Relaxed crystal structures

Cs3GaF6 (C2/m), relaxed in r2SCAN:
{"group": "C2/m", "cell": {"a": 11.383, "b": 6.527, "c": 6.765, "beta": 124.6}, "sites": [["Cs", "2a", 0, 0, 0], ["Cs", "4i", 0.2445, 0, 0.7406], ["Ga", "2d", 0, 0.5, 0.5], ["F", "4i", 0.3027, 0, 0.2433], ["F", "8j", 0.0347, 0.2938, 0.3399]]}

Cs2GaF5 (P4/mmm), relaxed in r2SCAN:
{"group": "P4/mmm", "cell": {"a": 6.572, "c": 3.991}, "sites": [["Ga", "1a", 0, 0, 0], ["Cs", "2e", 0, 0.5, 0.5], ["F", "1b", 0, 0, 0.5], ["F", "4j", 0.2012, 0.2012, 0]]}

Cs2GaF5 (I4mm), relaxed in r2SCAN:
{"group": "I4mm", "cell": {"a": 6.582, "c": 8.314}, "sites": [["Ga", "2a", 0, 0, 0.03], ["F", "2a", 0, 0, 0.247], ["F", "8c", 0.1949, 0.1949, 0.9824], ["Cs", "4b", 0, 0.5, 0.2509]]}

Pb2GaF7 (P-1), relaxed in r2SCAN:
{"group": "P-1", "cell": {"a": 5.45, "b": 5.625, "c": 9.656, "alpha": 88.18, "beta": 90.54, "gamma": 86.88}, "sites": [["Pb", "2i", 0.7468, 0.2423, -0.0053], ["Pb", "2i", 0.7765, 0.8072, 0.3668], ["Ga", "2i", 0.2988, 0.3034, 0.2817], ["F", "2i", 0.5321, 0.5027, 0.1961], ["F", "2i", 0.0821, 0.3909, 0.13], ["F", "2i", 0.425, 0.0449, 0.175], ["F", "2i", 0.0736, 0.1089, 0.3762], ["F", "2i", 0.5318, 0.2071, 0.4183], ["F", "2i", 0.1666, 0.5616, 0.3788], ["F", "2i", 0.9056, 0.8952, 0.1248]]}

BaPbGaF7 (P-1), relaxed in r2SCAN:
{"group": "P-1", "cell": {"a": 5.512, "b": 5.641, "c": 9.882, "alpha": 87.08, "beta": 90.3, "gamma": 88.4}, "sites": [["Pb", "2i", 0.7549, 0.2384, 0.9972], ["Ba", "2i", 0.7536, 0.7651, 0.3708], ["Ga", "2i", 0.3001, 0.29, 0.2771], ["F", "2i", 0.5231, 0.4992, 0.188], ["F", "2i", 0.0697, 0.3939, 0.1409], ["F", "2i", 0.4196, 0.0409, 0.1696], ["F", "2i", 0.0878, 0.0921, 0.3715], ["F", "2i", 0.5452, 0.206, 0.4062], ["F", "2i", 0.1975, 0.5392, 0.3866], ["F", "2i", 0.8972, 0.8853, 0.1142]]}

BaGaSnF7 (P-1), relaxed in r2SCAN:
{"group": "P-1", "cell": {"a": 5.393, "b": 5.597, "c": 10.043, "alpha": 86.78, "beta": 92.72, "gamma": 88.77}, "sites": [["Sn", "2i", 0.7637, 0.2305, 0.9937], ["Ba", "2i", 0.7438, 0.7635, 0.3739], ["Ga", "2i", 0.2991, 0.2876, 0.2765], ["F", "2i", 0.5304, 0.489, 0.1953], ["F", "2i", 0.0686, 0.3867, 0.1291], ["F", "2i", 0.4119, 0.0222, 0.1839], ["F", "2i", 0.0725, 0.1013, 0.3674], ["F", "2i", 0.5438, 0.2081, 0.414], ["F", "2i", 0.1939, 0.5456, 0.3765], ["F", "2i", 0.9104, 0.8874, 0.1045]]}

BaPbGaF7 (C2/m), relaxed in r2SCAN:
{"group": "C2/m", "cell": {"a": 8.393, "b": 7.872, "c": 9.748, "beta": 92.76}, "sites": [["Ba", "4g", 0, 0.2498, 0], ["Pb", "4i", 0.1983, 0, 0.3759], ["Ga", "4i", 0.2954, 0, 0.7202], ["F", "4i", 0.0882, 0, 0.6232], ["F", "4i", 0.1149, 0, 0.1442], ["F", "4i", 0.4959, 0, 0.1873], ["F", "8j", 0.1448, 0.3237, 0.3957], ["F", "8j", 0.2345, 0.1656, 0.8488]]}

SrPbGaF7 (C2/m), relaxed in r2SCAN:
{"group": "C2/m", "cell": {"a": 8.058, "b": 7.681, "c": 9.552, "beta": 93.79}, "sites": [["Sr", "4g", 0, 0.2449, 0], ["Pb", "4i", 0.2056, 0, 0.3698], ["Ga", "4i", 0.2988, 0, 0.7306], ["F", "4i", 0.0909, 0, 0.6228], ["F", "4i", 0.0986, 0, 0.1398], ["F", "4i", 0.4874, 0, 0.1638], ["F", "8j", 0.1302, 0.3206, 0.3847], ["F", "8j", 0.2347, 0.1717, 0.859]]}

Pb2GaF7 (P-1), relaxed in r2SCAN:
{"group": "P-1", "cell": {"a": 6.665, "b": 6.812, "c": 7.483, "alpha": 113.49, "beta": 97.47, "gamma": 65.96}, "sites": [["Pb", "2i", 0.8984, 0.2945, 0.2059], ["Pb", "2i", 0.5546, -0.0656, 0.2359], ["Ga", "2i", 0.774, 0.3785, 0.7085], ["F", "2i", 0.3052, -0.0373, -0.0375], ["F", "2i", 0.7227, 0.6441, 0.6533], ["F", "2i", 0.8471, 0.124, 0.7825], ["F", "2i", 0.7695, 0.5652, 0.9767], ["F", "2i", 0.7557, 0.2094, 0.4398], ["F", "2i", 0.4726, 0.4386, 0.7384], ["F", "2i", 0.0756, 0.3052, 0.6609]]}

RbBiGaF7 (P-1), relaxed in r2SCAN:
{"group": "P-1", "cell": {"a": 5.51, "b": 5.733, "c": 9.931, "alpha": 86.54, "beta": 90.08, "gamma": 89.96}, "sites": [["Bi", "2i", 0.7698, 0.2379, 0.9639], ["Rb", "2i", 0.749, 0.7951, 0.3783], ["Ga", "2i", 0.3282, 0.3196, 0.2519], ["F", "2i", 0.5605, 0.4838, 0.1311], ["F", "2i", 0.095, 0.3758, 0.0951], ["F", "2i", 0.4295, 0.057, 0.1476], ["F", "2i", 0.0936, 0.1688, 0.3484], ["F", "2i", 0.5541, 0.2904, 0.3845], ["F", "2i", 0.2271, 0.638, 0.2696], ["F", "2i", 0.8962, 0.9174, 0.1093]]}
